Relaxed surfaces of Rb3In2Sb3 (Cmcm)

Miller indices refer to the conventional cell with roughly a = 4.8 Å, b = 14.9 Å, c = 16.7 Å. A slab's termination, or an adsorbate's site, needn't be the most stable one. Unless it was free, the lattice is the bulk crystal's, which may come from another functional.

A (010) slab (8 In, 12 Rb and 12 Sb atoms), relaxed in r2SCAN:
32
Lattice="4.8271 0 0 0 16.6642 0 0 0 29.2284" pbc="T T F"
Rb 0 1.879 8.175
Rb 0 6.454 8.175
Sb 2.414 9.018 9.123
Sb 2.414 15.978 9.123
Rb 2.414 12.498 9.165
Sb 2.414 4.166 9.687
In 0 9.877 10.636
In 0 15.12 10.636
In 2.414 1.545 11.017
In 2.414 6.788 11.017
Sb 0 12.498 11.983
Rb 0 4.166 12.437
Sb 0 0.733 12.525
Sb 0 7.599 12.525
Rb 2.414 10.185 13.658
Rb 2.414 14.811 13.658
Rb 2.414 1.853 15.57
Rb 2.414 6.479 15.57
Sb 0 9.065 16.704
Sb 0 15.931 16.704
Rb 0 12.498 16.791
Sb 0 4.166 17.245
In 2.414 9.877 18.211
In 2.414 15.12 18.211
In 0 1.544 18.593
In 0 6.788 18.593
Sb 2.414 12.498 19.541
Sb 2.414 0.686 20.105
Rb 2.414 4.166 20.063
Sb 2.414 7.646 20.105
Rb 0 10.211 21.053
Rb 0 14.786 21.053

A (130) slab (12 In, 18 Rb and 18 Sb atoms), relaxed in r2SCAN with the first 16 atoms held:
48
Lattice="10.4686 0 0 0 16.6642 0 0 0 24.7654" pbc="T T F"
In 4.774 1.574 11.436
In 4.774 6.758 11.436
Rb 8.604 1.829 11.763
Rb 8.604 6.503 11.763
Sb 1.989 0.766 12.111
Sb 1.989 7.566 12.111
Rb 2.111 4.166 12.228
Sb 5.775 4.166 12.395
Sb 2.26 12.498 12.371
Rb 5.923 12.498 12.537
Sb 6.046 9.098 12.654
Sb 6.046 15.898 12.654
Rb 9.899 10.162 13.003
Rb 9.899 14.835 13.003
In 3.261 9.906 13.329
In 3.261 15.09 13.329
Rb 8.691 12.498 7.224
In 7.862 1.523 8.25
In 7.862 6.809 8.25
Rb 1.324 1.618 8.409
Sb 9.101 4.166 8.435
Rb 1.324 6.714 8.409
Sb 5.136 0.717 8.634
Rb 5.384 4.166 8.603
Sb 5.136 7.615 8.634
Sb 5.575 12.498 8.805
Sb 9.223 9.14 8.952
Sb 9.223 15.856 8.952
Rb 2.718 10.312 9.553
Rb 2.718 14.685 9.553
In 6.566 9.956 9.786
In 6.566 15.04 9.786
In 1.469 1.624 14.98
In 1.469 6.708 14.98
Rb 5.317 1.979 15.213
Rb 5.317 6.353 15.213
Sb 9.28 0.808 15.813
Sb 9.28 7.524 15.813
Sb 2.46 4.166 15.961
Sb 2.899 9.049 16.132
Sb 2.899 15.948 16.132
Rb 2.651 12.498 16.162
Sb 9.403 12.498 16.33
Rb 6.71 9.95 16.356
Rb 6.71 15.046 16.356
In 0.173 9.855 16.515
In 0.173 15.141 16.515
Rb 9.812 4.166 17.541

A (116) slab (20 In, 30 Rb and 30 Sb atoms), relaxed in r2SCAN with the first 32 atoms held:
80
Lattice="7.9366 0 0 0.8712 32.2328 0 0 0 29.099" pbc="T T F"
Sb 2.384 5.81 12.231
Rb 6.592 21.98 12.199
In 5.172 10.725 12.29
Rb 4.284 25.987 12.508
In 2.236 0.173 12.608
Sb 7.899 27.718 12.705
Rb 1.588 9.404 12.79
Rb 1.348 15.699 13.263
Sb 3.845 29.618 13.348
In 0.699 24.93 13.445
Rb 7.46 31.349 13.545
In 5.7 14.378 13.763
Sb 0.552 19.293 13.821
Rb 4.28 3.123 13.854
Sb 3.495 12.394 14.017
Sb 5.91 8.773 14.413
Sb 0.916 1.874 14.609
Rb 5.124 18.044 14.576
In 3.704 6.789 14.667
Rb 2.816 22.051 14.885
In 1.64 28.47 14.985
Sb 6.431 23.782 15.082
Rb 8.057 5.468 15.167
Rb 7.817 11.763 15.64
Sb 2.377 25.682 15.725
In 7.168 20.994 15.822
Rb 5.992 27.412 15.922
In 4.232 10.441 16.14
Sb 7.02 15.357 16.199
Rb 3.684 31.42 16.231
Sb 2.027 8.458 16.394
Sb 4.442 4.837 16.791
Sb 1.964 3.565 8.05
Rb 2.391 7.097 8.651
Rb 7.185 11.329 8.684
In 2.283 1.019 9.111
Rb 0.718 25.849 9.506
Sb 0.726 16.765 9.568
Sb 4.105 10.018 9.769
Rb 5.773 29.941 10.172
In 6.783 14.887 10.335
In 3.329 3.85 10.446
Rb 2.946 13.418 10.362
Sb 1.322 31.587 10.382
Rb 2.482 19.846 10.656
In 2.298 28.743 10.918
Sb 4.462 1.267 10.982
Rb 7.698 2.974 11.188
Rb 5.762 7.126 11.208
Sb 1.992 23.317 11.479
In 7.157 18.026 11.59
Sb 4.772 16.355 11.696
Sb 7.445 12.677 12.05
In 2.224 2.985 17.055
Sb 8.314 30.15 17.202
Rb 3.554 13.963 17.291
Rb 1.683 18.237 17.305
Rb 6.449 1.757 17.364
Sb 4.928 19.9 17.434
In 7.983 24.67 17.405
Rb 6.532 7.692 17.663
In 6.019 17.31 17.995
Sb 0.952 21.872 18.083
Rb 4.464 23.495 18.441
In 3.047 6.812 18.481
Sb 5.135 10.911 18.848
Sb 0.786 4.949 18.975
Rb 2.215 27.32 19.029
Sb 3.205 1.048 19.116
In 1.598 31.758 19.15
In 7.055 20.17 19.353
Sb 6.698 26.187 19.382
Rb 6.932 14.019 19.87
Rb 6.365 29.757 20.278
In 1.209 2.574 20.444
Sb 4.311 8.566 20.391
Sb 7.409 17.595 20.371
Rb 5.174 4.255 20.486
Rb 0.547 9.011 20.488
Sb 7.125 0.828 21.111

A (116) slab (20 In, 30 Rb and 30 Sb atoms), relaxed in r2SCAN with the first 32 atoms held:
80
Lattice="7.9366 0 0 0.8712 32.2328 0 0 0 29.099" pbc="T T F"
Sb 2.384 5.81 12.231
Rb 6.592 21.98 12.199
In 5.172 10.725 12.29
Rb 4.284 25.987 12.508
In 2.236 0.173 12.608
Sb 7.899 27.718 12.705
Rb 1.588 9.404 12.79
Rb 1.348 15.699 13.263
Sb 3.845 29.618 13.348
In 0.699 24.93 13.445
Rb 7.46 31.349 13.545
In 5.7 14.378 13.763
Sb 0.552 19.293 13.821
Rb 4.28 3.123 13.854
Sb 3.495 12.394 14.017
Sb 5.91 8.773 14.413
Sb 0.916 1.874 14.609
Rb 5.124 18.044 14.576
In 3.704 6.789 14.667
Rb 2.816 22.051 14.885
In 1.64 28.47 14.985
Sb 6.431 23.782 15.082
Rb 8.057 5.468 15.167
Rb 7.817 11.763 15.64
Sb 2.377 25.682 15.725
In 7.168 20.994 15.822
Rb 5.992 27.412 15.922
In 4.232 10.441 16.14
Sb 7.02 15.357 16.199
Rb 3.684 31.42 16.231
Sb 2.027 8.458 16.394
Sb 4.442 4.837 16.791
Sb 1.962 3.562 8.05
Rb 2.368 7.105 8.646
Rb 7.116 11.387 8.685
In 2.283 1.02 9.112
Rb 0.723 25.847 9.5
Sb 0.718 16.778 9.597
Sb 4.071 10.002 9.79
In 6.687 14.832 10.165
Rb 5.771 29.948 10.167
Rb 2.94 13.434 10.341
In 3.32 3.85 10.449
Sb 1.322 31.586 10.382
Rb 2.497 19.799 10.667
In 2.296 28.745 10.92
Sb 4.46 1.266 10.983
Rb 7.693 2.977 11.188
Rb 5.758 7.137 11.205
Sb 1.994 23.316 11.481
In 7.168 17.953 11.622
Sb 4.772 16.354 11.717
Sb 7.423 12.686 12.08
In 2.228 2.986 17.056
Sb 8.312 30.143 17.203
Rb 3.552 13.964 17.275
Rb 1.686 18.247 17.295
Rb 6.45 1.765 17.369
Sb 4.936 19.901 17.441
In 7.985 24.665 17.4
Rb 6.533 7.694 17.662
In 6.051 17.317 17.989
Sb 0.951 21.882 18.09
Rb 4.47 23.487 18.437
In 3.048 6.813 18.479
Sb 5.123 10.908 18.856
Sb 0.787 4.942 18.97
Rb 2.221 27.321 19.029
Sb 3.207 1.04 19.117
In 1.599 31.755 19.152
In 7.055 20.178 19.362
Sb 6.699 26.202 19.372
Rb 6.923 14.025 19.864
Rb 6.35 29.786 20.28
In 1.212 2.572 20.44
Sb 4.321 8.553 20.396
Sb 7.421 17.606 20.376
Rb 5.179 4.277 20.487
Rb 0.572 9.058 20.453
Sb 7.13 0.826 21.113

A (116) slab (32 In, 48 Rb and 48 Sb atoms), relaxed in r2SCAN with the first 32 atoms held:
128
Lattice="7.9366 0 0 0.8712 32.2328 0 0 0 36.2312" pbc="T T F"
In 7.168 20.994 15.822
Rb 5.992 27.412 15.922
In 4.232 10.441 16.14
Sb 7.02 15.357 16.199
Rb 3.684 31.42 16.231
Sb 2.027 8.458 16.394
Sb 4.442 4.837 16.791
In 2.236 2.853 17.045
Rb 3.656 14.107 16.954
Sb 8.256 30.17 16.986
Rb 1.348 18.115 17.263
In 8.108 24.533 17.363
Rb 6.589 1.532 17.545
Sb 4.963 19.845 17.46
Rb 6.349 7.826 18.017
Sb 0.909 21.745 18.103
In 5.7 17.057 18.199
Rb 4.524 23.476 18.299
In 2.764 6.505 18.517
Sb 5.552 11.421 18.576
Rb 2.216 27.483 18.609
Sb 0.559 4.521 18.772
Sb 2.974 0.9 19.168
Rb 2.188 10.171 19.331
Sb 6.788 26.234 19.363
In 1.64 31.149 19.422
Rb 7.817 14.179 19.64
In 6.64 20.597 19.74
Sb 3.495 15.909 19.837
Rb 5.992 29.828 19.922
Rb 4.881 3.89 20.395
Sb 7.378 17.809 20.48
Sb 1.953 3.455 8.097
Rb 2.422 6.993 8.574
Rb 7.185 11.307 8.685
In 2.257 0.914 9.177
Rb 1.041 25.823 9.395
Sb 4.007 10.05 9.639
Sb 0.745 16.671 9.653
Rb 5.833 29.872 10.182
Rb 2.879 13.449 10.37
Sb 1.304 31.437 10.403
In 3.281 3.75 10.517
In 6.781 14.86 10.482
Rb 2.591 19.697 10.687
In 2.47 28.669 10.945
Sb 4.374 1.16 11.09
Rb 5.739 7.145 11.107
Rb 7.641 2.848 11.191
Sb 2.283 23.267 11.392
In 7.189 17.884 11.699
Sb 4.738 16.34 11.75
Rb 6.757 22.08 11.792
Sb 7.359 12.604 12.084
Sb 2.429 5.859 12.161
In 5.024 10.75 12.175
Rb 4.499 25.957 12.581
Sb 8.004 27.582 12.572
Rb 1.601 9.417 12.661
In 2.986 32.229 12.685
In 0.94 24.868 13.334
Rb 1.475 15.542 13.482
Sb 3.927 29.58 13.46
Rb 7.419 31.196 13.63
Sb 0.538 19.308 13.733
Rb 4.289 3.044 13.941
In 5.636 14.321 13.851
Sb 3.437 12.385 14.043
Sb 5.864 8.777 14.274
Sb 0.873 1.901 14.602
Rb 5.045 18.104 14.624
In 3.727 6.793 14.67
Rb 2.913 22.101 14.832
In 1.662 28.391 14.921
Sb 6.559 23.708 14.987
Rb 8.043 5.494 15.133
Rb 7.82 11.69 15.695
Sb 2.415 25.668 15.776
In 4.198 13.133 20.652
Rb 3.126 19.499 20.734
In 1.258 2.53 20.896
Rb 0.776 23.565 20.925
Sb 4.106 7.449 20.988
Sb 7.045 0.591 21.289
Sb 2.412 29.208 21.465
Rb 0.721 6.236 21.659
In 8.134 27.272 21.731
Sb 5.38 22.292 21.794
Rb 6.416 10.332 21.993
Sb 1.908 12.01 22.132
In 5.222 16.609 22.158
Rb 4.601 25.883 22.194
In 2.843 9.337 22.89
Rb 4.253 32.064 22.868
Sb 5.785 13.887 23.004
Rb 1.429 15.643 23.123
Rb 7.389 19.579 23.349
In 8.637 30.749 23.3
Sb 6.404 28.948 23.442
Sb 2.463 3.345 23.506
Sb 1.07 25.343 23.8
In 6.798 23.448 24.139
Sb 4.002 18.297 24.319
Rb 5.257 6.507 24.408
Rb 6.968 2.063 24.519
Sb 0.608 8.129 24.494
Rb 3.006 22.261 24.491
In 3.347 12.914 24.592
Rb 3.098 28.113 24.748
In 1.704 5.536 25.084
Sb 4.46 10.202 25.198
In 7.515 27.263 25.49
Rb 7.936 11.58 25.763
Sb 5.3 25.357 26.006
Sb 1.641 31.272 25.992
In 5.242 19.968 26.205
Sb 7.735 21.475 26.204
Rb 5.605 15.429 26.334
In 2.69 8.406 26.434
Sb 2.048 14.42 26.543
Rb 2.365 2.259 27.124
Rb 1.943 18.028 27.343
Sb 3.034 5.861 27.497
In 5.727 23.007 27.506
Rb 1.732 24.791 27.536
Sb 0.857 28.894 27.483
Rb 5.095 29.506 27.513
Sb 3.71 21.257 28.178

A (111) slab (12 In, 18 Rb and 18 Sb atoms), relaxed in r2SCAN:
48
Lattice="7.9366 0 0 1.468 17.287 0 0 0 28.7507" pbc="T T F"
Rb 5.515 12.504 7.362
Rb 6.421 0.815 8.152
Sb 1.86 7.112 8.176
Rb 5.801 6.037 8.582
Sb 2.487 11.893 9.223
Sb 5.84 15.485 9.185
In 3.111 9.172 9.553
In 2.921 0.507 9.74
Sb 4.092 3.055 10.002
In 2.577 5.66 10.523
In 3.699 14.229 10.609
Sb 2.003 16.632 10.815
Rb 7.758 9.111 10.867
Rb 0.687 2.664 11.638
Sb 4.386 7.708 11.715
Rb 8.072 13.589 11.778
Rb 4.219 11.039 12.495
Sb 8.425 5.899 12.626
Rb 6.521 17.231 12.617
Rb 4.863 4.507 13.455
Sb 4.414 14.271 13.521
In 2.216 7.986 13.729
In 2.759 16.666 13.678
Sb 0.912 10.613 14.021
Sb 2.621 1.781 14.73
In 1.316 4.408 15.022
In 2.241 13.015 15.073
Sb 8.523 15.41 15.23
Rb 6.606 7.887 15.296
Sb 3.044 6.495 16.125
Rb 6.416 12.45 16.133
Rb 7.25 1.355 16.255
Sb 7.083 4.686 17.036
Rb 4.865 16.092 16.973
Rb 2.846 9.73 17.112
Rb 3.711 3.283 17.884
Sb 2.998 13.049 17.936
In 9.238 15.452 18.142
In 0.956 6.734 18.228
Sb 7.378 9.339 18.749
In 8.548 11.887 19.011
In 0.422 3.223 19.198
Sb 1.045 0.501 19.527
Sb 7.097 14.196 19.566
Rb 5.668 6.357 20.168
Sb 1.672 5.282 20.575
Rb 5.048 11.579 20.599
Rb 7.422 17.177 21.388

A (132) slab (16 In, 24 Rb and 24 Sb atoms), relaxed in r2SCAN with the first 24 atoms held:
64
Lattice="10.4686 0 0 -3.7912 18.0641 0 0 0 29.0492" pbc="T T F"
Sb 8.666 5.066 12.37
In 4.321 16.518 12.651
Rb -1.022 12.773 12.782
Sb 5.593 13.888 12.871
Sb 1.537 15.512 12.962
Rb -2.317 16.627 13.051
In 2.808 12.882 13.182
Sb 2.255 6.27 13.463
Rb 6.108 7.116 14.195
Rb 5.45 0.539 14.382
In -0.53 6.755 14.397
Sb 9.113 0.474 14.536
Sb -1.531 9.516 14.514
In 8.113 3.235 14.652
Rb 2.132 9.451 14.667
Rb 1.474 2.874 14.854
Sb 5.328 3.72 15.586
In 0.983 15.172 15.867
Rb 6.108 11.427 15.998
Sb 2.255 12.542 16.087
Sb -1.802 14.166 16.178
Rb 4.813 15.281 16.267
In -0.53 11.537 16.398
Sb 9.384 4.924 16.679
Rb 2.087 3.258 7.48
Sb 5.614 3.471 8.105
Rb 8.186 5.879 8.583
In 4.398 5.792 8.864
Sb 1.55 6.469 9.145
Rb 4.628 0.185 9.294
Sb -1.787 15.432 9.325
Rb 1.776 14.132 9.547
Sb 4.466 16.908 9.679
In -3.23 17.832 9.669
Rb 5.237 11.137 9.928
In 6.179 14.752 10.246
Sb 5.613 7.728 10.504
Rb 8.472 2.077 10.862
Sb 1.841 1.864 10.996
Rb -0.933 8.588 11.097
In 2.876 8.155 11.182
Sb 1.905 10.959 11.23
In 0.911 4.682 11.354
Rb 4.875 4.116 11.899
Rb 2.707 5.874 17.15
In 6.672 5.308 17.695
Sb 1.886 17.095 17.819
In 4.707 1.835 17.868
Rb 8.516 1.402 17.952
Sb 5.742 8.126 18.053
Rb -0.889 7.913 18.187
Sb 1.97 2.262 18.546
In -2.388 13.302 18.803
Rb -1.445 16.917 19.121
In 7.021 10.222 19.38
Sb -0.674 11.146 19.37
Rb 2.015 13.922 19.503
Sb 5.578 12.622 19.724
Rb 2.955 9.805 19.755
Sb 6.033 3.521 19.904
In 3.184 4.198 20.185
Rb -0.604 4.112 20.466
Sb 1.968 6.519 20.944
Rb 5.496 6.733 21.569

A (132) slab (24 In, 36 Rb and 36 Sb atoms), relaxed in r2SCAN with the first 24 atoms held:
96
Lattice="10.4686 0 0 -3.7912 18.0641 0 0 0 35.4813" pbc="T T F"
Sb 5.328 3.72 15.586
In 0.983 15.172 15.867
Rb 6.108 11.427 15.998
Sb 2.255 12.542 16.087
Sb -1.802 14.166 16.178
Rb 4.813 15.281 16.267
In -0.53 11.537 16.398
Sb 9.384 4.924 16.679
Rb 2.769 5.771 17.411
In 6.6 5.409 17.613
Rb -1.68 17.257 17.598
Sb 5.599 8.17 17.73
Sb 1.983 17.193 17.752
In 4.774 1.89 17.868
Rb -1.207 8.106 17.883
Rb 8.604 1.528 18.071
Sb 1.989 2.374 18.802
In -2.356 13.826 19.083
Rb 2.769 10.082 19.215
Sb -1.084 11.197 19.303
Sb 5.328 12.82 19.394
Rb 1.474 13.936 19.483
In 6.6 10.191 19.614
Sb 6.046 3.579 19.895
Rb 2.016 3.267 7.461
Sb 5.538 3.507 8.122
Rb 8.082 5.964 8.537
In 4.297 5.827 8.845
Sb 1.441 6.507 9.081
Rb 4.54 0.222 9.354
Rb 1.684 14.199 9.525
Sb -1.862 15.466 9.473
Sb 4.385 16.938 9.724
Rb 5.085 11.204 9.798
In -3.316 17.856 9.803
Sb 5.503 7.806 10.436
In 6.089 14.784 10.356
Rb 8.38 2.185 10.784
Sb 1.769 1.954 10.982
In 2.761 8.216 11.096
Rb -1.034 8.622 11.111
Sb 1.767 11.003 11.142
In 0.794 4.75 11.312
Rb 4.811 4.189 11.907
Sb 8.553 5.187 12.393
Rb -1.204 12.735 12.702
In 4.187 16.54 12.681
Sb 5.496 13.778 12.905
Sb 1.435 15.535 12.958
In 2.681 12.876 13.139
Rb -2.223 16.643 13.222
Sb 2.172 6.316 13.391
Rb 6.034 7.27 14.149
Rb 5.49 0.543 14.417
Sb 9.128 0.509 14.427
In -0.535 6.763 14.425
In 8.099 3.278 14.609
Sb -1.488 9.529 14.563
Rb 2.182 9.497 14.561
Rb 1.424 2.949 14.719
Rb -0.519 4.35 20.762
In 3.274 4.02 20.872
Sb -1.398 15.834 20.919
Rb 5.4 15.866 20.92
In 1.439 0.536 21.056
Sb 2.246 6.79 21.055
Rb 5.884 6.756 21.064
Rb 5.339 0.029 21.332
Sb 9.202 0.983 22.091
Rb -0.663 8.719 22.259
In 4.901 12.487 22.342
Sb 6.147 9.828 22.523
Sb 2.087 11.585 22.576
In 3.395 8.823 22.8
Rb -1.682 12.628 22.779
Sb 2.82 2.112 23.089
Rb 6.563 3.11 23.574
In 0.111 2.548 24.169
Sb 5.815 14.36 24.34
Rb -1.852 16.741 24.37
In 4.821 17.147 24.385
Sb -0.864 5.344 24.499
Rb 2.994 5.114 24.697
Sb 2.08 17.556 25.045
In 1.494 10.579 25.126
In 0.429 7.507 25.679
Rb 2.497 14.158 25.683
Sb 3.197 8.425 25.757
Sb -1.025 9.897 26.009
Rb 5.898 11.163 25.956
Rb 6.833 7.077 26.128
Sb 9.933 0.792 26.4
In 7.077 1.471 26.637
Rb 3.291 1.335 26.944
Sb 5.835 3.792 27.36
Rb 9.357 4.032 28.02

A (001) slab (4 In, 6 Rb and 6 Sb atoms), relaxed in r2SCAN:
16
Lattice="4.8271 0 0 2.4136 7.5607 0 0 0 31.0314" pbc="T T F"
Sb 2.414 5.188 7.749
Rb 2.414 1.137 8.648
In 4.827 4.309 9.003
Sb 4.827 2.569 11.324
Rb 2.414 5.492 11.388
Rb 2.414 0.943 13.653
In 4.827 3.898 13.939
Sb 2.414 5.437 14.766
Sb 4.827 2.124 16.265
In 2.414 3.663 17.092
Rb 4.827 6.618 17.378
Rb 4.827 2.069 19.643
Sb 2.414 4.992 19.708
In 2.414 3.252 22.028
Rb 4.827 6.424 22.383
Sb 4.827 2.372 23.283

A (023) slab (12 In, 18 Rb and 18 Sb atoms), relaxed in r2SCAN with the first 20 atoms held:
48
Lattice="4.8271 0 0 2.4136 28.1455 0 0 0 28.8632" pbc="T T F"
Rb 4.827 0.799 11.96
Rb 4.827 24.988 11.952
Rb 2.414 7.614 12.426
Rb 4.827 11.571 12.434
Rb 4.827 16.473 13.137
In 2.414 22.345 13.227
In 2.414 3.361 13.526
Sb 4.827 5.085 13.79
Sb 2.414 13.795 14.069
Sb 2.414 19.54 14.071
Sb 2.414 0.71 14.794
Sb 4.827 23.111 14.793
Sb 4.827 9.421 15.074
In 2.414 11.144 15.337
In 4.827 20.306 15.636
Rb 2.414 26.178 15.726
Rb 4.827 2.935 16.429
Rb 2.414 6.892 16.437
Rb 4.827 13.707 16.903
Rb 2.414 17.664 16.911
Rb 2.414 5.909 7.866
Rb 4.827 1.349 8.236
Rb 2.414 10.346 8.664
Sb 4.827 26.856 8.834
In 2.414 25.352 9.241
In 4.827 15.914 9.258
Sb 4.827 13.154 9.448
Sb 4.827 7.753 9.624
Sb 2.414 17.036 10.177
Sb 2.414 22.755 10.367
Sb 2.414 3.421 10.5
In 4.827 5.168 10.847
Rb 4.827 20.055 10.884
In 2.414 14.084 11.034
In 2.414 0.422 17.829
In 4.827 9.337 18.016
Rb 2.414 22.597 17.979
Sb 2.414 11.084 18.363
Sb 4.827 19.896 18.496
Sb 4.827 25.615 18.687
Sb 4.827 6.753 19.239
Sb 4.827 1.352 19.415
In 4.827 17.299 19.623
In 2.414 26.737 19.605
Sb 2.414 15.796 20.029
Rb 2.414 4.16 20.199
Rb 4.827 13.157 20.628
Rb 2.414 8.597 20.997

A (023) slab (12 In, 18 Rb and 18 Sb atoms), relaxed in r2SCAN with the first 20 atoms held:
48
Lattice="4.8271 0 0 2.4136 28.1455 0 0 0 28.8632" pbc="T T F"
Rb 4.827 0.799 11.96
Rb 4.827 24.988 11.952
Rb 2.414 7.614 12.426
Rb 4.827 11.571 12.434
Rb 4.827 16.473 13.137
In 2.414 22.345 13.227
In 2.414 3.361 13.526
Sb 4.827 5.085 13.79
Sb 2.414 13.795 14.069
Sb 2.414 19.54 14.071
Sb 2.414 0.71 14.794
Sb 4.827 23.111 14.793
Sb 4.827 9.421 15.074
In 2.414 11.144 15.337
In 4.827 20.306 15.636
Rb 2.414 26.178 15.726
Rb 4.827 2.935 16.429
Rb 2.414 6.892 16.437
Rb 4.827 13.707 16.903
Rb 2.414 17.664 16.911
Rb 2.414 5.912 7.868
Rb 4.827 1.356 8.223
Rb 2.414 10.334 8.665
Sb 4.827 26.867 8.846
In 4.827 15.938 9.181
In 2.414 25.362 9.256
Sb 4.827 13.171 9.457
Sb 4.827 7.755 9.627
Sb 2.414 17.036 10.198
Sb 2.414 22.762 10.372
Sb 2.414 3.421 10.501
In 4.827 5.169 10.846
Rb 4.827 20.09 10.896
In 2.414 14.098 11.057
In 2.414 0.407 17.807
In 4.827 9.337 18.017
Rb 2.414 22.561 17.967
Sb 2.414 11.085 18.363
Sb 4.827 19.889 18.492
Sb 4.827 25.616 18.665
Sb 4.827 6.751 19.236
Sb 4.827 1.334 19.407
In 4.827 17.29 19.607
In 2.414 26.713 19.683
Sb 2.414 15.785 20.017
Rb 2.414 4.172 20.198
Rb 4.827 13.15 20.64
Rb 2.414 8.594 20.996

A (135) slab (20 In, 30 Rb and 30 Sb atoms), relaxed in r2SCAN with the first 32 atoms held:
80
Lattice="10.4686 0 0 -4.2436 24.1152 0 0 0 29.4287" pbc="T T F"
Sb 4.875 13.501 12.672
In 7.66 14.547 12.789
Rb -2.132 18.286 12.801
Sb 1.084 23.24 12.768
In 9.938 2.381 12.893
Rb 6.108 2.794 12.852
Sb 1.531 18.165 12.916
Rb 1.022 14.488 13.199
Rb -1.022 8.543 13.82
Sb 8.938 4.865 14.104
In 0.53 20.649 14.127
Rb 2.132 4.745 14.219
In 2.808 8.483 14.23
Rb 4.361 20.237 14.168
Sb 5.593 9.529 14.348
Sb 5.141 23.906 14.251
Sb 1.537 10.981 15.081
In 4.321 12.027 15.198
Rb 4.998 15.766 15.21
Sb -2.255 20.72 15.177
Rb 2.769 0.274 15.261
Sb -1.808 15.645 15.325
In 2.356 23.977 15.302
Rb 8.152 11.968 15.608
Rb 6.108 6.023 16.229
Sb 5.599 2.345 16.513
In -2.808 18.129 16.536
Rb 9.262 2.225 16.628
In -0.53 5.963 16.639
Rb 1.022 17.717 16.577
Sb 1.802 21.386 16.661
Sb 2.255 7.009 16.757
Sb 1.344 4.533 7.999
Rb 3.319 7.6 8.009
Rb 5.527 13.415 8.932
Rb -1.212 9.914 9.033
Sb 5.767 9.813 9.319
Sb 1.764 14.716 9.396
In 0.577 2.32 9.504
In -0.806 13.733 9.825
Rb 1.529 20.796 10.035
Sb -2.41 16.029 10.237
Sb 8.469 1.724 10.416
Rb 9.038 5.491 10.413
Rb 4.354 17.322 10.53
Sb 5.059 20.875 10.511
In 2.237 4.924 10.594
In 0.381 16.86 10.609
Rb 2.495 11.107 11.28
Sb 1.804 7.511 11.594
Rb 5.466 7.186 11.715
In 3.937 23.125 11.711
Sb 2.298 2.33 11.816
In 6.246 10.983 11.813
Rb -2.673 22.796 11.785
Sb -1.43 11.987 12.018
Sb 8.56 8.524 17.411
In 0.884 9.528 17.616
Sb 4.832 18.181 17.613
Rb 5.56 21.83 17.644
Rb 1.664 13.325 17.714
In -1.051 21.501 17.718
Sb 5.326 13 17.834
Rb 4.635 9.404 18.148
In 6.749 3.65 18.82
In 4.893 15.586 18.835
Rb 2.776 3.189 18.898
Sb -2.173 23.751 18.917
Rb -1.908 15.02 19.016
Sb -1.339 18.786 19.013
Sb 9.539 4.482 19.192
Rb 1.357 23.83 19.393
In 7.936 6.778 19.604
In 6.552 18.19 19.924
Sb 5.366 5.795 20.033
Sb 1.362 10.698 20.109
Rb 8.342 10.597 20.396
Rb 1.603 7.096 20.497
Rb 3.811 12.91 21.419
Sb 5.786 15.978 21.43

A (021) slab (8 In, 12 Rb and 12 Sb atoms), relaxed in r2SCAN with the first 14 atoms held:
32
Lattice="4.8271 0 0 2.4136 18.2991 0 0 0 30.4882" pbc="T T F"
Sb 4.827 12.258 12.844
Rb 2.414 15.131 12.892
Sb 2.414 3.305 13.276
In 2.414 6.164 13.913
Rb 4.827 9.092 14.094
Rb 2.414 0.279 14.835
In 4.827 3.207 15.017
Sb 4.827 6.067 15.653
Rb 2.414 12.54 16.037
Sb 4.827 15.412 16.085
In 2.414 16.786 17.158
Sb 4.827 1.42 17.349
Rb 2.414 4.211 17.847
Rb 2.414 8.284 17.968
Rb 2.414 15.743 8.009
Sb 2.414 12.369 9.173
Rb 4.827 9.62 9.318
In 4.827 13.734 10.285
Sb 4.827 16.585 10.472
Rb 4.827 0.877 11.126
Rb 4.827 5.379 11.254
Sb 2.414 8.002 11.597
In 2.414 10.982 11.769
Sb 4.827 11.141 18.592
In 4.827 14.112 18.726
Rb 2.414 0.008 19.739
Sb 2.414 15.523 19.769
Sb 4.827 6.306 20.156
In 4.827 9.37 20.995
Rb 2.414 12.392 21.18
In 2.414 6.865 21.553
Sb 2.414 9.34 22.772
